Relaxed structures: P-3m1 ThCu2P2(0001) on R-3m BaNiF6(11-20)

6 cells of ThCu2P2(0001) on 3 of BaNiF6(11-20), with [1-100] along [0001]; the film is strained by +4.7% and −0.2% in the plane and −1.1% along its normal. The learned potential PET-MAD placed the film on the substrate, for up to three pairs of terminations. DFT then relaxed up to 6 Å on each side of the interface, with the rest of the substrate held and the rest of the film rigid, and the same atoms of each slab alone.

The interface (15 Ba, 48 Cu, 90 F, 15 Ni, 48 P and 24 Th atoms), relaxed in r2SCAN+rVV10:
240
Lattice="3.3347 6.0555 0 -10.9962 6.0555 0 0 0 56" pbc="T T F"
F -4.24 2.413 6.812
F 0.537 2.413 6.812
F -2.017 3.671 6.788
F -5.682 8.469 6.812
F -8.236 9.726 6.788
F -3.459 9.726 6.788
F -2.332 1.426 7.977
Ni -3.11 3.034 8.013
Ni 1.667 3.034 8.013
F -3.887 4.644 8.014
F 0.89 4.644 8.014
F -8.551 7.481 7.977
F -3.774 7.481 7.977
Ni -4.552 9.09 8.013
F -5.329 10.699 8.014
Ba 0 0.008 8.159
Ba -6.219 6.064 8.159
Ba -1.442 6.064 8.159
F -4.213 2.427 9.3
F 0.563 2.427 9.3
F -1.971 3.627 9.277
F -5.656 8.482 9.3
F -8.19 9.682 9.277
F -3.414 9.682 9.277
F -9.743 5.481 10.51
F -4.966 5.481 10.51
F -0.189 5.481 10.51
F -7.488 6.649 10.502
F -2.711 6.649 10.502
F 2.066 6.649 10.502
Ba -5.5 3.031 11.71
Ba -0.723 3.031 11.71
F -7.864 4.447 11.729
F -3.087 4.447 11.729
F 1.69 4.447 11.729
F -9.353 7.672 11.748
F -4.576 7.672 11.748
F 0.201 7.672 11.748
Ba -6.942 9.086 11.71
Ni -8.609 6.06 11.751
Ni -3.832 6.06 11.751
Ni 0.945 6.06 11.751
F -9.745 5.472 12.986
F -4.968 5.472 12.986
F -0.191 5.472 12.986
F -7.47 6.639 12.986
F -2.693 6.639 12.986
F 2.083 6.639 12.986
F -4.247 2.445 14.133
F 0.53 2.445 14.133
F -1.972 3.611 14.133
F -5.689 8.5 14.133
F -8.192 9.666 14.133
F -3.415 9.666 14.133
Ba 0 0 15.371
F -2.368 1.41 15.371
Ni -3.11 3.028 15.371
Ni 1.667 3.028 15.371
F -3.851 4.645 15.371
F 0.926 4.645 15.371
Ba -6.219 6.056 15.371
Ba -1.442 6.056 15.371
F -8.587 7.466 15.371
F -3.811 7.466 15.371
Ni -4.552 9.083 15.371
F -5.293 10.701 15.371
F -4.247 2.445 16.609
F 0.53 2.445 16.609
F -1.972 3.611 16.609
F -5.689 8.5 16.609
F -8.192 9.666 16.609
F -3.415 9.666 16.609
F -9.745 5.472 17.757
F -4.968 5.472 17.757
F -0.191 5.472 17.757
F -7.47 6.639 17.757
F -2.693 6.639 17.757
F 2.083 6.639 17.757
Ba -5.494 3.025 18.989
Ba -0.718 3.025 18.992
F -7.848 4.432 18.964
F -3.063 4.428 18.977
F 1.704 4.425 18.98
Ni -8.6 6.042 18.99
Ni -3.815 6.042 18.994
Ni 0.957 6.042 18.993
F -9.364 7.656 19.046
F -4.574 7.652 19.039
Ba -6.942 9.076 19.008
F 0.197 7.661 19.065
F -9.706 5.419 20.247
F -0.161 5.415 20.246
F -2.657 6.642 20.221
F 2.118 6.639 20.221
F -4.909 5.418 20.28
F -7.473 6.632 20.255
F -3.517 9.689 21.363
F -5.782 8.452 21.508
F -8.117 9.783 21.527
F 0.592 2.548 21.606
F -2.289 3.833 21.608
F -4.458 2.611 21.788
Ba -10.914 6.177 22.434
Ba -6.219 5.996 22.476
Ba -1.403 6.081 22.454
F -2.318 1.409 22.62
F -3.81 7.4 22.638
Ni -4.562 9.034 22.68
Ni 1.75 3.208 22.841
F 0.96 4.821 22.782
F -5.312 10.677 22.826
Ni -3.168 3.017 22.955
F -8.458 7.611 23.032
F -4.026 4.66 23.64
F -3.393 9.584 23.932
F -1.813 3.539 24.061
F -5.548 8.408 24.09
F -8.113 10.077 24.083
F 0.64 2.652 24.171
F -0.823 8.074 24.191
Cu -0.674 3.028 25.732
Cu -4.289 4.974 25.786
Cu -4.462 9.043 25.815
Cu -8.231 11.012 25.924
Cu -8.064 7.066 26.023
Cu -0.845 7.105 25.989
P -6.746 5.067 26.344
P -3.223 7.034 26.34
P 0.4 5.073 26.374
P -10.431 6.991 26.366
P -6.937 9.049 26.479
P -3.075 3.039 26.585
Th -5.59 7.062 28.043
Th -1.785 1.021 28.077
Th 1.663 3.033 28.081
Th -5.482 3.056 28.068
Th -9.12 5.028 28.062
Th -1.944 5.089 28.077
P -0.671 3.047 29.828
P -4.336 5.069 29.82
P -7.996 7.076 29.805
P -0.831 7.103 29.833
P -4.508 9.096 29.823
P -8.161 11.102 29.819
Cu -3.034 3.054 30.428
Cu -6.708 5.073 30.405
Cu 0.465 5.07 30.414
Cu -10.362 7.067 30.409
Cu -3.204 7.09 30.409
Cu -6.873 9.086 30.41
Cu -0.803 3.347 32.153
Cu -4.468 5.365 32.153
Cu 2.697 5.365 32.153
Cu -8.134 7.383 32.153
Cu -0.968 7.384 32.153
Cu -4.634 9.402 32.153
P 0.479 1.33 32.768
P -3.186 3.349 32.768
P -6.852 5.367 32.768
P 0.314 5.367 32.768
P -3.352 7.386 32.768
P -7.017 9.404 32.768
Th -1.902 1.345 34.476
Th -5.567 3.363 34.476
Th 1.599 3.363 34.476
Th -9.232 5.382 34.476
Th -2.067 5.382 34.476
Th -5.732 7.4 34.476
P -0.782 3.374 36.181
P -4.448 5.393 36.181
P 2.718 5.393 36.181
P -8.113 7.411 36.181
P -0.948 7.411 36.181
P -4.613 9.43 36.181
Cu 0.494 1.356 36.795
Cu -3.172 3.374 36.795
Cu -6.837 5.393 36.795
Cu 0.328 5.393 36.795
Cu -3.337 7.411 36.795
Cu -7.002 9.43 36.795
Cu -0.803 3.347 38.554
Cu -4.468 5.365 38.554
Cu 2.697 5.365 38.554
Cu -8.134 7.383 38.554
Cu -0.968 7.384 38.554
Cu -4.634 9.402 38.554
P 0.479 1.33 39.169
P -3.186 3.349 39.169
P -6.852 5.367 39.169
P 0.314 5.367 39.169
P -3.352 7.386 39.169
P -7.017 9.404 39.169
Th -1.902 1.345 40.877
Th -5.567 3.363 40.877
Th 1.599 3.363 40.877
Th -9.232 5.382 40.877
Th -2.067 5.382 40.877
Th -5.732 7.4 40.877
P -0.782 3.374 42.582
P -4.448 5.393 42.582
P 2.718 5.393 42.582
P -8.113 7.411 42.582
P -0.948 7.411 42.582
P -4.613 9.43 42.582
Cu 0.494 1.356 43.197
Cu -3.172 3.374 43.197
Cu -6.837 5.393 43.197
Cu 0.328 5.393 43.197
Cu -3.337 7.411 43.197
Cu -7.002 9.43 43.197
Cu -0.803 3.347 44.955
Cu -4.468 5.365 44.955
Cu 2.697 5.365 44.955
Cu -8.134 7.383 44.955
Cu -0.968 7.384 44.955
Cu -4.634 9.402 44.955
P 0.485 1.342 45.596
P -3.18 3.361 45.596
P -6.845 5.379 45.596
P 0.32 5.379 45.596
P -3.345 7.398 45.596
P -7.011 9.416 45.596
Th -1.888 1.371 47.288
Th -5.553 3.39 47.288
Th 1.612 3.39 47.288
Th -9.219 5.409 47.288
Th -2.053 5.409 47.288
Th -5.719 7.427 47.288
P -0.777 3.387 49.028
P -4.443 5.406 49.028
P 2.723 5.406 49.028
P -8.108 7.424 49.028
P -0.943 7.424 49.028
P -4.608 9.443 49.028
Cu 0.505 1.382 49.229
Cu -3.16 3.4 49.229
Cu -6.825 5.419 49.229
Cu 0.34 5.419 49.229
Cu -3.325 7.437 49.229
Cu -6.991 9.456 49.229

The strained slab of P-3m1 ThCu2P2(0001) alone (48 Cu, 48 P and 24 Th atoms), relaxed in r2SCAN+rVV10:
120
Lattice="3.3347 6.0555 0 -10.9962 6.0555 0 0 0 38.4" pbc="T T F"
Cu -0.697 3.052 7.607
Cu -4.362 5.07 7.607
Cu -8.027 7.089 7.607
Cu -0.862 7.089 7.607
Cu -4.527 9.107 7.607
Cu -8.193 11.126 7.607
P -3.08 3.066 7.863
P -6.746 5.085 7.863
P 0.42 5.085 7.863
P -10.411 7.103 7.863
P -3.246 7.103 7.863
P -6.911 9.122 7.863
Th -1.796 1.057 9.615
Th -5.462 3.075 9.615
Th -9.127 5.094 9.615
Th -1.961 5.094 9.615
Th -5.627 7.112 9.615
Th -9.292 9.131 9.615
P -0.666 3.085 11.322
P -4.331 5.103 11.322
P -7.997 7.122 11.322
P -0.831 7.122 11.322
P -4.497 9.14 11.322
P -8.162 11.159 11.322
Cu -3.032 3.081 11.924
Cu -6.697 5.099 11.924
Cu 0.468 5.1 11.924
Cu -10.362 7.118 11.924
Cu -3.197 7.118 11.924
Cu -6.862 9.136 11.924
Cu -0.88 3.467 13.652
Cu -4.545 5.486 13.652
Cu 2.62 5.486 13.652
Cu -8.211 7.504 13.652
Cu -1.045 7.504 13.652
Cu -4.711 9.523 13.652
P 0.402 1.451 14.267
P -3.263 3.47 14.267
P -6.929 5.488 14.267
P 0.237 5.488 14.267
P -3.429 7.506 14.267
P -7.094 9.525 14.267
Th -1.979 1.466 15.975
Th -5.644 3.484 15.975
Th 1.521 3.484 15.975
Th -9.309 5.503 15.975
Th -2.144 5.503 15.975
Th -5.809 7.521 15.975
P -0.86 3.495 17.68
P -4.525 5.513 17.68
P 2.64 5.513 17.68
P -8.19 7.532 17.68
P -1.025 7.532 17.68
P -4.69 9.55 17.68
Cu 0.416 1.476 18.294
Cu -3.249 3.495 18.294
Cu -6.914 5.513 18.294
Cu 0.251 5.513 18.294
Cu -3.414 7.532 18.294
Cu -7.08 9.55 18.294
Cu -0.88 3.467 20.053
Cu -4.545 5.486 20.053
Cu 2.62 5.486 20.053
Cu -8.211 7.504 20.053
Cu -1.045 7.504 20.053
Cu -4.711 9.523 20.053
P 0.402 1.451 20.668
P -3.263 3.47 20.668
P -6.929 5.488 20.668
P 0.237 5.488 20.668
P -3.429 7.506 20.668
P -7.094 9.525 20.668
Th -1.979 1.466 22.376
Th -5.644 3.484 22.376
Th 1.521 3.484 22.376
Th -9.309 5.503 22.376
Th -2.144 5.503 22.376
Th -5.809 7.521 22.376
P -0.86 3.495 24.081
P -4.525 5.513 24.081
P 2.64 5.513 24.081
P -8.19 7.532 24.081
P -1.025 7.532 24.081
P -4.69 9.55 24.081
Cu 0.416 1.476 24.695
Cu -3.249 3.495 24.695
Cu -6.914 5.513 24.695
Cu 0.251 5.513 24.695
Cu -3.414 7.532 24.695
Cu -7.08 9.55 24.695
Cu -0.88 3.467 26.454
Cu -4.545 5.486 26.454
Cu 2.62 5.486 26.454
Cu -8.211 7.504 26.454
Cu -1.045 7.504 26.454
Cu -4.711 9.523 26.454
P 0.408 1.463 27.094
P -3.257 3.482 27.094
P -6.923 5.5 27.094
P 0.243 5.5 27.094
P -3.423 7.519 27.094
P -7.088 9.537 27.094
Th -1.965 1.492 28.787
Th -5.631 3.511 28.787
Th 1.535 3.511 28.787
Th -9.296 5.529 28.787
Th -2.131 5.529 28.787
Th -5.796 7.548 28.787
P -0.855 3.508 30.526
P -4.52 5.527 30.526
P 2.646 5.527 30.526
P -8.185 7.545 30.526
P -1.02 7.545 30.526
P -4.685 9.564 30.526
Cu 0.428 1.503 30.728
Cu -3.237 3.521 30.728
Cu -6.902 5.54 30.728
Cu 0.263 5.54 30.728
Cu -3.402 7.558 30.728
Cu -7.068 9.577 30.728
